Relaxed structures from a DFT study of Pb on Ru's site at the coherent twin boundary on (111) in Ru (Fm-3m)

They can include metastable forms and reference structures, such as a clean host or a free molecule. Learned potentials proposed many of the starting structures, and made any amorphous part.

A guest at one site (PbRu191), relaxed in r2SCAN:
192
Lattice="8.0305 -4.6364 0 0 9.2729 0 0 0 34.8831" pbc="T T T"
Ru 4.014 -2.316 0.024
Ru 6.695 -2.318 0.024
Ru 0 0 0.026
Ru 2.677 0 0.023
Ru 5.354 0 0.026
Ru 1.338 2.318 0.023
Ru 4.016 2.318 0.023
Ru 6.689 2.318 0.024
Ru 0.002 4.634 0.024
Ru 2.677 4.636 0.026
Ru 5.352 4.634 0.024
Ru 1.34 6.957 0.024
Ru 5.354 -3.091 2.225
Ru 8.026 -3.09 2.205
Ru 4.016 -0.777 2.205
Ru 6.679 -0.765 2.202
Ru 2.677 1.545 2.215
Ru 5.358 1.547 2.205
Ru 1.335 3.867 2.205
Ru 4.018 3.867 2.205
Ru 6.705 3.871 2.202
Ru 0 6.182 2.225
Ru 2.677 6.167 2.202
Ru 1.337 8.496 2.205
Ru 5.357 -1.553 4.373
Ru 2.677 -1.545 4.397
Ru 1.345 0.777 4.381
Ru 4.008 0.777 4.381
Ru 6.7 0.773 4.373
Ru 0 3.091 4.397
Ru 2.677 3.083 4.381
Ru 5.353 3.091 4.397
Ru 8.027 3.084 4.373
Ru 1.334 5.416 4.373
Ru 4.02 5.416 4.373
Ru 6.684 5.41 4.373
Ru 2.677 -0.088 6.499
Ru 1.263 2.362 6.499
Ru 4.091 2.362 6.499
Ru 6.69 -2.308 6.607
Ru 0.006 0.004 6.619
Ru 5.347 0.004 6.619
Ru 8.021 -0.004 6.607
Ru 6.694 2.329 6.607
Ru 2.677 4.629 6.619
Ru 5.364 4.633 6.607
Ru 1.346 6.948 6.607
Ru 4.007 6.948 6.607
Ru 5.354 -3.091 8.762
Ru 7.97 -3.098 8.762
Ru 4.052 -0.822 8.762
Ru 6.694 -0.774 8.762
Pb 2.677 1.545 8.762
Ru 5.414 1.538 8.762
Ru 1.315 3.92 8.762
Ru 4.039 3.92 8.762
Ru 6.69 3.863 8.762
Ru 0 6.182 8.762
Ru 2.677 6.184 8.762
Ru 1.302 8.451 8.762
Ru 6.69 -2.308 10.916
Ru 0.006 0.004 10.904
Ru 5.347 0.004 10.904
Ru 8.021 -0.004 10.916
Ru 6.694 2.329 10.916
Ru 2.677 4.629 10.904
Ru 5.364 4.633 10.916
Ru 1.346 6.948 10.916
Ru 4.007 6.948 10.916
Ru 2.677 -0.088 11.024
Ru 1.263 2.362 11.024
Ru 4.091 2.362 11.024
Ru 2.677 -1.545 13.126
Ru 1.345 0.777 13.142
Ru 4.008 0.777 13.142
Ru 0 3.091 13.126
Ru 2.677 3.083 13.142
Ru 5.353 3.091 13.126
Ru 5.357 -1.553 13.151
Ru 6.7 0.773 13.151
Ru 8.027 3.084 13.151
Ru 1.334 5.416 13.151
Ru 4.02 5.416 13.151
Ru 6.684 5.41 13.151
Ru 5.354 -3.091 15.298
Ru 8.026 -3.09 15.318
Ru 4.016 -0.777 15.318
Ru 6.679 -0.765 15.321
Ru 2.677 1.545 15.309
Ru 5.358 1.547 15.318
Ru 1.335 3.867 15.318
Ru 4.018 3.867 15.318
Ru 6.705 3.871 15.321
Ru 0 6.182 15.298
Ru 2.677 6.167 15.321
Ru 1.337 8.496 15.318
Ru 4.014 -2.316 17.499
Ru 6.695 -2.318 17.499
Ru 0 0 17.497
Ru 2.677 0 17.5
Ru 5.354 0 17.497
Ru 1.338 2.318 17.5
Ru 4.016 2.318 17.5
Ru 6.689 2.318 17.499
Ru 0.002 4.634 17.499
Ru 2.677 4.636 17.497
Ru 5.352 4.634 17.499
Ru 1.34 6.957 17.499
Ru 6.692 -3.863 19.687
Ru 2.677 -1.546 19.683
Ru 5.353 -1.546 19.687
Ru 1.339 0.773 19.684
Ru 4.015 0.773 19.684
Ru 6.692 0.773 19.687
Ru 0 3.091 19.683
Ru 2.677 3.091 19.684
Ru 5.354 3.091 19.683
Ru 1.338 5.409 19.687
Ru 4.016 5.409 19.687
Ru 0 7.727 19.687
Ru 5.354 -3.091 21.847
Ru 1.339 -0.773 21.848
Ru 4.015 -0.773 21.848
Ru 6.692 -0.773 21.847
Ru 0 1.546 21.848
Ru 5.353 1.546 21.848
Ru 1.338 3.863 21.848
Ru 4.015 3.863 21.848
Ru 6.692 3.864 21.847
Ru 0 6.182 21.847
Ru 2.677 6.182 21.847
Ru 2.677 1.545 21.856
Ru 4.016 -2.319 24.07
Ru 6.691 -2.319 24.07
Ru 0 0 24.069
Ru 2.677 0.001 24.068
Ru 5.354 0 24.069
Ru 1.339 2.318 24.068
Ru 4.014 2.318 24.068
Ru 6.693 2.318 24.07
Ru 0 4.637 24.07
Ru 2.677 4.637 24.069
Ru 5.354 4.637 24.07
Ru 1.338 6.954 24.07
Ru 6.693 -3.864 26.203
Ru 2.677 -1.546 26.203
Ru 5.354 -1.545 26.203
Ru 1.338 0.773 26.203
Ru 4.015 0.773 26.203
Ru 6.692 0.773 26.203
Ru 0 3.091 26.203
Ru 2.677 3.091 26.203
Ru 5.354 3.091 26.203
Ru 1.339 5.409 26.203
Ru 4.015 5.409 26.203
Ru 0 7.728 26.203
Ru 4.016 -2.319 28.337
Ru 6.691 -2.319 28.337
Ru 0 0 28.337
Ru 2.677 0.001 28.338
Ru 5.354 0 28.337
Ru 1.339 2.318 28.338
Ru 4.014 2.318 28.338
Ru 6.693 2.318 28.337
Ru 0 4.637 28.337
Ru 2.677 4.637 28.337
Ru 5.354 4.637 28.337
Ru 1.338 6.954 28.337
Ru 5.354 -3.091 30.559
Ru 1.339 -0.773 30.558
Ru 4.015 -0.773 30.558
Ru 6.692 -0.773 30.559
Ru 0 1.546 30.558
Ru 2.677 1.545 30.551
Ru 5.353 1.546 30.558
Ru 1.338 3.863 30.558
Ru 4.015 3.863 30.558
Ru 6.692 3.864 30.559
Ru 0 6.182 30.559
Ru 2.677 6.182 30.559
Ru 6.692 -3.863 32.719
Ru 2.677 -1.546 32.724
Ru 5.353 -1.546 32.719
Ru 1.339 0.773 32.722
Ru 4.015 0.773 32.722
Ru 6.692 0.773 32.719
Ru 0 3.091 32.724
Ru 2.677 3.091 32.722
Ru 5.354 3.091 32.724
Ru 1.338 5.409 32.719
Ru 4.016 5.409 32.719
Ru 0 7.727 32.719

A guest at one site (PbRu191), relaxed in r2SCAN:
192
Lattice="8.0305 -4.6364 0 0 9.2729 0 0 0 34.8831" pbc="T T T"
Ru 4.006 -2.313 0.015
Ru 6.69 -2.314 0.016
Ru 0 0 0.023
Ru 2.682 0 0.016
Ru 5.354 0 0.039
Ru 1.341 2.322 0.016
Ru 4.024 2.323 0.015
Ru 6.69 2.314 0.016
Ru 0 4.626 0.015
Ru 2.677 4.636 0.039
Ru 5.349 4.636 0.016
Ru 1.341 6.951 0.016
Ru 5.344 -3.086 2.222
Ru 1.337 -0.772 2.205
Ru 4.019 -0.767 2.209
Ru 6.685 -0.773 2.209
Ru 0 1.544 2.205
Ru 5.357 1.539 2.209
Ru 2.686 1.551 2.222
Ru 1.345 3.864 2.209
Ru 4.012 3.87 2.209
Ru 6.693 3.864 2.205
Ru 0 6.171 2.222
Ru 2.674 6.176 2.209
Ru 6.632 -3.829 4.29
Ru 1.398 0.807 4.29
Ru 0 7.658 4.29
Ru 5.35 -1.557 4.388
Ru 2.658 -1.535 4.409
Ru 4.007 0.781 4.388
Ru 6.703 0.776 4.388
Ru 0 3.069 4.409
Ru 2.68 3.08 4.388
Ru 5.372 3.102 4.409
Ru 1.327 5.412 4.388
Ru 4.023 5.418 4.388
Pb 0 0 6.542
Ru 4.015 -2.318 6.637
Ru 6.643 -2.22 6.613
Ru 2.786 -0.007 6.613
Ru 5.354 0 6.638
Ru 6.632 2.227 6.613
Ru 4.016 2.319 6.637
Ru 1.387 2.416 6.613
Ru 0 4.636 6.637
Ru 2.677 4.636 6.638
Ru 5.244 4.63 6.613
Ru 1.399 6.863 6.613
Ru 5.363 -3.096 8.765
Ru 1.358 -0.784 8.842
Ru 4.016 -0.774 8.781
Ru 6.693 -0.771 8.781
Ru 2.668 1.54 8.765
Ru 5.352 1.546 8.781
Ru 0 1.568 8.842
Ru 1.338 3.865 8.781
Ru 4.015 3.862 8.781
Ru 6.673 3.852 8.842
Ru 0 6.193 8.765
Ru 2.678 6.182 8.781
Ru 4.02 -2.321 10.908
Ru 6.701 -2.301 10.934
Ru 0 0 10.926
Ru 2.687 -0.016 10.934
Ru 5.354 0 10.916
Ru 1.33 2.335 10.934
Ru 4.01 2.315 10.908
Ru 6.673 2.317 10.934
Ru 0 4.642 10.908
Ru 2.677 4.636 10.916
Ru 5.343 4.62 10.934
Ru 1.358 6.954 10.934
Ru 2.673 -1.543 13.136
Ru 5.352 -1.549 13.145
Ru 4.013 0.776 13.145
Ru 6.696 0.773 13.145
Ru 0 3.086 13.136
Ru 2.679 3.088 13.145
Ru 5.358 3.093 13.136
Ru 1.335 5.409 13.145
Ru 4.017 5.413 13.145
Ru 6.685 -3.86 13.15
Ru 1.345 0.777 13.15
Ru 0 7.72 13.15
Ru 5.352 -3.09 15.307
Ru 1.338 -0.772 15.306
Ru 4.014 -0.771 15.311
Ru 6.691 -0.774 15.311
Ru 0 1.544 15.306
Ru 2.679 1.546 15.307
Ru 5.356 1.545 15.311
Ru 1.34 3.862 15.311
Ru 4.016 3.865 15.311
Ru 6.693 3.864 15.306
Ru 0 6.18 15.307
Ru 2.675 6.182 15.311
Ru 4.016 -2.318 17.495
Ru 6.691 -2.317 17.494
Ru 0 0 17.493
Ru 2.678 0 17.494
Ru 5.354 0 17.494
Ru 1.339 2.319 17.494
Ru 4.015 2.318 17.495
Ru 6.692 2.317 17.494
Ru 0 4.637 17.495
Ru 2.677 4.636 17.494
Ru 5.353 4.637 17.494
Ru 1.339 6.954 17.494
Ru 6.693 -3.864 19.682
Ru 2.676 -1.545 19.682
Ru 5.354 -1.546 19.682
Ru 1.337 0.772 19.682
Ru 4.015 0.773 19.682
Ru 6.692 0.773 19.682
Ru 0 3.09 19.682
Ru 2.676 3.091 19.682
Ru 5.355 3.091 19.682
Ru 1.338 5.41 19.682
Ru 4.016 5.409 19.682
Ru 0 7.729 19.682
Ru 5.354 -3.091 21.844
Ru 1.34 -0.773 21.844
Ru 4.015 -0.773 21.844
Ru 6.692 -0.773 21.844
Ru 0 1.547 21.844
Ru 2.676 1.545 21.844
Ru 5.354 1.545 21.844
Ru 1.338 3.864 21.844
Ru 4.015 3.864 21.844
Ru 6.691 3.863 21.844
Ru 0 6.182 21.844
Ru 2.677 6.182 21.844
Ru 4.016 -2.318 24.066
Ru 6.692 -2.319 24.065
Ru 0 0 24.065
Ru 2.676 0 24.065
Ru 5.354 0 24.065
Ru 1.339 2.318 24.065
Ru 4.015 2.318 24.066
Ru 6.693 2.318 24.065
Ru 0 4.637 24.066
Ru 2.677 4.636 24.065
Ru 5.354 4.637 24.065
Ru 1.338 6.955 24.065
Ru 6.692 -3.864 26.199
Ru 2.677 -1.545 26.2
Ru 5.353 -1.545 26.2
Ru 1.339 0.773 26.199
Ru 4.016 0.773 26.2
Ru 6.692 0.772 26.2
Ru 0 3.091 26.2
Ru 2.677 3.092 26.2
Ru 5.354 3.091 26.2
Ru 1.339 5.409 26.2
Ru 4.015 5.409 26.2
Ru 0 7.727 26.199
Ru 4.016 -2.319 28.334
Ru 6.692 -2.319 28.333
Ru 0 0 28.33
Ru 2.677 0 28.333
Ru 5.354 0 28.334
Ru 1.339 2.318 28.333
Ru 4.015 2.318 28.334
Ru 6.693 2.318 28.333
Ru 0 4.637 28.334
Ru 2.677 4.636 28.334
Ru 5.354 4.637 28.333
Ru 1.338 6.955 28.333
Ru 5.352 -3.09 30.558
Ru 1.338 -0.773 30.554
Ru 4.016 -0.772 30.554
Ru 6.691 -0.773 30.554
Ru 0 1.545 30.554
Ru 2.679 1.546 30.558
Ru 5.354 1.545 30.554
Ru 1.339 3.863 30.554
Ru 4.015 3.865 30.554
Ru 6.692 3.864 30.554
Ru 0 6.18 30.558
Ru 2.676 6.181 30.554
Ru 6.691 -3.863 32.717
Ru 2.675 -1.544 32.718
Ru 5.354 -1.547 32.717
Ru 1.339 0.773 32.717
Ru 4.014 0.773 32.717
Ru 6.694 0.774 32.717
Ru 0 3.089 32.718
Ru 2.677 3.089 32.717
Ru 5.356 3.092 32.718
Ru 1.337 5.41 32.717
Ru 4.017 5.41 32.717
Ru 0 7.727 32.717

A guest at one site (PbRu191), relaxed in r2SCAN:
192
Lattice="8.0305 -4.6364 0 0 9.2729 0 0 0 34.8831" pbc="T T T"
Ru 6.688 -2.316 0.035
Ru 0.004 0.002 0.02
Ru 2.673 0.002 0.02
Ru 5.362 0.004 0.017
Ru 8.023 0.005 0.017
Ru 1.338 2.314 0.02
Ru 4.02 2.321 0.035
Ru 6.691 2.309 0.017
Ru 2.684 4.642 0.017
Ru 5.345 4.64 0.017
Ru 1.338 6.95 0.035
Ru 4.016 6.946 0.017
Ru 7.97 -3.056 2.12
Ru 2.737 1.58 2.12
Ru 1.338 8.431 2.12
Ru 5.361 -3.079 2.218
Ru 3.992 -0.759 2.248
Ru 6.685 -0.785 2.218
Ru 5.347 1.558 2.218
Ru 1.338 3.837 2.248
Ru 4.022 3.851 2.218
Ru 6.715 3.877 2.248
Ru 0.014 6.182 2.218
Ru 2.662 6.182 2.218
Ru 5.353 -1.545 4.396
Ru 7.976 -1.454 4.405
Pb 1.338 0.773 4.411
Ru 4.122 0.775 4.405
Ru 6.692 0.773 4.386
Ru 7.979 2.997 4.405
Ru 5.354 3.091 4.396
Ru 2.732 3.183 4.405
Ru 1.338 5.409 4.396
Ru 4.015 5.409 4.386
Ru 6.585 5.411 4.405
Ru 2.729 7.634 4.405
Ru 4.017 -2.296 6.639
Ru 6.711 -2.329 6.623
Ru 5.336 -0.013 6.639
Ru 3.997 2.308 6.623
Ru 6.69 2.34 6.639
Ru 0.02 4.627 6.639
Ru 2.657 4.627 6.639
Ru 5.372 4.623 6.639
Ru 1.338 6.976 6.623
Ru 2.737 -0.035 6.72
Ru 1.338 2.388 6.72
Ru 7.97 4.601 6.72
Ru 5.354 -3.092 8.78
Ru 8.025 -3.088 8.787
Ru 4.026 -0.779 8.779
Ru 6.693 -0.773 8.78
Ru 2.683 1.549 8.787
Ru 5.353 1.544 8.78
Ru 1.338 3.876 8.779
Ru 4.014 3.864 8.78
Ru 6.681 3.858 8.779
Ru 0 6.183 8.78
Ru 2.677 6.183 8.78
Ru 1.338 8.493 8.787
Ru 6.693 -2.319 10.908
Ru 0.005 0.003 10.929
Ru 2.672 0.003 10.929
Ru 5.357 0.007 10.918
Ru 8.023 -0.001 10.918
Ru 1.338 2.312 10.929
Ru 4.015 2.318 10.908
Ru 6.696 2.312 10.918
Ru 2.684 4.636 10.918
Ru 5.351 4.643 10.918
Ru 4.011 6.949 10.918
Ru 1.338 6.955 10.908
Ru 2.68 -1.545 13.14
Ru 5.351 -1.544 13.141
Ru 1.338 0.773 13.135
Ru 4.017 0.77 13.14
Ru 6.692 0.773 13.139
Ru 0.002 3.094 13.14
Ru 2.675 3.094 13.14
Ru 5.357 3.093 13.141
Ru 8.027 3.091 13.14
Ru 1.338 5.406 13.141
Ru 4.015 5.409 13.139
Ru 6.691 5.406 13.14
Ru 5.354 -3.09 15.303
Ru 8.029 -3.09 15.304
Ru 4.015 -0.772 15.299
Ru 6.692 -0.774 15.303
Ru 2.679 1.547 15.304
Ru 5.353 1.546 15.303
Ru 1.338 3.863 15.299
Ru 4.015 3.863 15.303
Ru 6.693 3.864 15.299
Ru 0.001 6.182 15.303
Ru 2.676 6.182 15.303
Ru 1.338 8.498 15.304
Ru 4.015 -2.319 17.49
Ru 6.692 -2.318 17.49
Ru 0.001 0 17.49
Ru 2.676 0 17.49
Ru 5.354 0 17.49
Ru 1.338 2.317 17.49
Ru 4.015 2.318 17.49
Ru 6.692 2.318 17.49
Ru -0.001 4.636 17.49
Ru 2.677 4.636 17.49
Ru 5.353 4.637 17.49
Ru 1.338 6.955 17.49
Ru 6.692 -3.864 19.677
Ru 2.677 -1.546 19.677
Ru 5.353 -1.545 19.677
Ru 1.338 0.773 19.677
Ru 4.016 0.772 19.677
Ru 6.692 0.773 19.676
Ru 0 3.092 19.677
Ru 2.677 3.092 19.677
Ru 5.354 3.091 19.677
Ru 1.338 5.409 19.677
Ru 4.015 5.409 19.676
Ru -0.001 7.727 19.677
Ru 5.354 -3.091 21.84
Ru 1.338 -0.773 21.839
Ru 4.016 -0.773 21.839
Ru 6.692 -0.773 21.84
Ru 0 1.545 21.839
Ru 2.677 1.545 21.839
Ru 5.353 1.546 21.84
Ru 1.338 3.864 21.839
Ru 4.015 3.863 21.84
Ru 6.692 3.864 21.839
Ru 0 6.182 21.84
Ru 2.676 6.182 21.84
Ru 4.015 -2.318 24.062
Ru 6.692 -2.318 24.061
Ru 0 0 24.061
Ru 2.677 0 24.061
Ru 5.353 0 24.062
Ru 1.338 2.319 24.061
Ru 4.016 2.319 24.061
Ru 6.693 2.318 24.062
Ru 0 4.636 24.062
Ru 2.677 4.636 24.062
Ru 5.354 4.637 24.062
Ru 1.338 6.954 24.061
Ru 6.692 -3.863 26.195
Ru 2.677 -1.546 26.195
Ru 5.354 -1.546 26.196
Ru 1.338 0.773 26.193
Ru 4.015 0.773 26.195
Ru 6.692 0.773 26.195
Ru 0 3.091 26.195
Ru 2.677 3.091 26.195
Ru 5.353 3.091 26.196
Ru 1.338 5.41 26.196
Ru 4.015 5.409 26.195
Ru 0 7.727 26.195
Ru 4.015 -2.319 28.328
Ru 6.69 -2.317 28.333
Ru 2.678 0 28.33
Ru 5.354 0.001 28.328
Ru 1.338 2.319 28.33
Ru 4.017 2.319 28.333
Ru 6.693 2.318 28.328
Ru -0.001 4.636 28.328
Ru 2.678 4.636 28.328
Ru 5.353 4.637 28.328
Ru 8.03 4.636 28.33
Ru 1.338 6.952 28.333
Ru 1.338 -0.773 30.55
Ru 0 1.545 30.55
Ru 2.677 1.545 30.55
Ru 5.355 -3.091 30.551
Ru 4.013 -0.772 30.553
Ru 6.693 -0.774 30.551
Ru 5.352 1.546 30.551
Ru 1.338 3.862 30.553
Ru 4.015 3.862 30.551
Ru 6.694 3.865 30.553
Ru 0.001 6.183 30.551
Ru 2.676 6.183 30.551
Ru 5.343 -1.54 32.709
Ru 8.029 -1.542 32.708
Ru 1.338 0.773 32.716
Ru 4.019 0.772 32.708
Ru 6.692 0.773 32.734
Ru 2.678 3.094 32.708
Ru 5.364 3.097 32.709
Ru 8.028 3.088 32.708
Ru 1.338 5.397 32.709
Ru 4.015 5.409 32.734
Ru 6.688 5.409 32.708
Ru 2.679 7.724 32.708

A guest at one site (PbRu191), relaxed in r2SCAN:
192
Lattice="8.0305 -4.6364 0 0 9.2729 0 0 0 34.8831" pbc="T T T"
Ru 6.701 -2.309 0.027
Ru 0.019 0.011 0.048
Ru 5.335 0.011 0.048
Ru 8.027 -0.013 0.027
Ru 6.683 2.328 0.027
Ru 2.677 4.614 0.048
Ru 5.357 4.624 0.027
Ru 1.351 6.958 0.027
Ru 4.003 6.958 0.027
Ru 5.354 -3.091 2.232
Ru 7.925 -3.091 2.23
Ru 4.068 -0.864 2.23
Ru 6.692 -0.772 2.234
Pb 2.677 1.545 2.229
Ru 5.459 1.545 2.23
Ru 6.693 3.864 2.234
Ru 1.286 3.955 2.23
Ru 4.068 3.955 2.23
Ru 0 6.182 2.232
Ru 2.677 6.181 2.234
Ru 1.286 8.409 2.23
Ru 2.677 -1.522 4.382
Ru 5.36 -1.533 4.411
Ru 6.684 0.761 4.411
Ru 0.02 3.079 4.382
Ru 5.333 3.079 4.382
Ru 8.024 3.104 4.411
Ru 1.353 5.409 4.411
Ru 4.001 5.409 4.411
Ru 6.7 5.397 4.411
Ru 1.277 0.737 4.516
Ru 4.077 0.737 4.516
Ru 2.677 3.162 4.516
Ru 4.027 -2.324 6.648
Ru 6.682 -2.325 6.648
Ru 2.677 0.009 6.644
Ru 5.355 -0.001 6.624
Ru 1.346 2.314 6.644
Ru 4.008 2.314 6.644
Ru 6.702 2.311 6.648
Ru 0.001 4.649 6.648
Ru 2.677 4.638 6.624
Ru 5.353 4.649 6.648
Ru 8.029 4.636 6.624
Ru 1.327 6.949 6.648
Ru 5.354 -3.091 8.768
Ru 8.028 -3.093 8.784
Ru 4.019 -0.774 8.784
Ru 6.698 -0.776 8.784
Ru 2.677 1.545 8.781
Ru 5.357 1.543 8.784
Ru 1.339 3.867 8.784
Ru 4.015 3.867 8.784
Ru 6.686 3.86 8.784
Ru 0 6.182 8.768
Ru 2.677 6.189 8.784
Ru 1.335 8.499 8.784
Ru 4.013 -2.315 10.92
Ru 6.696 -2.318 10.92
Ru 2.677 -0.004 10.914
Ru 5.357 -0.002 10.908
Ru 1.335 2.32 10.914
Ru 4.019 2.32 10.914
Ru 6.688 2.318 10.92
Ru 0.002 4.633 10.92
Ru 2.677 4.64 10.908
Ru 5.352 4.633 10.92
Ru 8.027 4.635 10.908
Ru 1.34 6.958 10.92
Ru 6.691 -3.862 13.137
Ru 2.677 -1.545 13.132
Ru 5.353 -1.547 13.137
Ru 1.34 0.774 13.136
Ru 4.014 0.774 13.136
Ru 6.694 0.774 13.137
Ru 0 3.091 13.132
Ru 2.677 3.089 13.136
Ru 5.353 3.091 13.132
Ru 1.336 5.41 13.137
Ru 4.017 5.41 13.137
Ru 0 7.725 13.137
Ru 5.354 -3.091 15.297
Ru 1.337 -0.772 15.3
Ru 4.016 -0.772 15.3
Ru 6.692 -0.773 15.301
Ru 0 1.544 15.3
Ru 2.677 1.545 15.296
Ru 5.354 1.544 15.3
Ru 1.34 3.864 15.3
Ru 4.014 3.864 15.3
Ru 6.692 3.864 15.301
Ru 0 6.182 15.297
Ru 2.677 6.182 15.301
Ru 4.015 -2.318 17.486
Ru 6.692 -2.318 17.486
Ru 0 0 17.486
Ru 2.677 0 17.486
Ru 5.354 0 17.486
Ru 1.339 2.318 17.486
Ru 4.015 2.318 17.486
Ru 6.692 2.318 17.486
Ru 0 4.636 17.486
Ru 2.677 4.637 17.486
Ru 5.354 4.636 17.486
Ru 1.338 6.955 17.486
Ru 6.692 -3.864 19.673
Ru 2.677 -1.546 19.674
Ru 5.354 -1.545 19.673
Ru 1.338 0.773 19.674
Ru 4.015 0.773 19.674
Ru 6.692 0.773 19.673
Ru 0 3.091 19.674
Ru 2.677 3.091 19.674
Ru 5.354 3.091 19.674
Ru 1.339 5.409 19.673
Ru 4.015 5.409 19.673
Ru 0 7.728 19.673
Ru 5.354 -3.091 21.837
Ru 1.339 -0.773 21.836
Ru 4.015 -0.773 21.836
Ru 6.692 -0.773 21.836
Ru 0 1.546 21.836
Ru 2.677 1.545 21.837
Ru 5.354 1.546 21.836
Ru 1.338 3.863 21.836
Ru 4.016 3.863 21.836
Ru 6.692 3.864 21.836
Ru 0 6.182 21.837
Ru 2.677 6.182 21.836
Ru 4.016 -2.319 24.057
Ru 6.691 -2.318 24.057
Ru 0.001 0 24.058
Ru 2.677 0 24.057
Ru 5.353 0 24.058
Ru 1.339 2.318 24.057
Ru 4.015 2.318 24.057
Ru 6.693 2.318 24.057
Ru 0 4.637 24.057
Ru 2.677 4.636 24.058
Ru 5.354 4.637 24.057
Ru 1.338 6.954 24.057
Ru 6.692 -3.863 26.191
Ru 2.677 -1.546 26.194
Ru 5.353 -1.545 26.191
Ru 1.339 0.773 26.192
Ru 4.015 0.773 26.192
Ru 6.692 0.773 26.191
Ru -0.001 3.091 26.194
Ru 2.677 3.091 26.192
Ru 5.354 3.091 26.194
Ru 1.338 5.409 26.191
Ru 4.015 5.409 26.191
Ru 0 7.727 26.191
Ru 4.013 -2.316 28.326
Ru 6.696 -2.317 28.326
Ru 0.001 0.001 28.329
Ru 2.677 -0.003 28.326
Ru 5.353 0.001 28.329
Ru 1.336 2.32 28.326
Ru 4.018 2.32 28.326
Ru 6.689 2.319 28.326
Ru 0.001 4.633 28.326
Ru 2.677 4.635 28.329
Ru 5.353 4.633 28.326
Ru 1.341 6.957 28.326
Ru 8.027 -3.091 30.541
Ru 4.017 -0.776 30.541
Ru 6.682 -0.767 30.542
Ru 2.677 1.545 30.548
Ru 5.357 1.545 30.541
Ru 1.337 3.867 30.541
Ru 4.017 3.867 30.541
Ru 6.703 3.87 30.542
Ru 2.677 6.17 30.542
Ru 1.336 8.497 30.541
Ru 5.354 -3.091 30.565
Ru 0 6.182 30.565
Ru 6.686 -3.859 32.711
Ru 5.353 -1.553 32.711
Ru 8.028 -1.544 32.729
Ru 1.343 0.775 32.71
Ru 4.011 0.775 32.71
Ru 6.699 0.778 32.711
Ru 2.677 3.086 32.71
Ru 5.357 3.093 32.729
Ru 1.331 5.412 32.711
Ru 4.023 5.412 32.711
Ru 0.001 7.719 32.711
Ru 2.677 7.724 32.729
Ru 2.677 -0.068 34.817
Ru 1.279 2.352 34.817
Ru 4.074 2.352 34.817
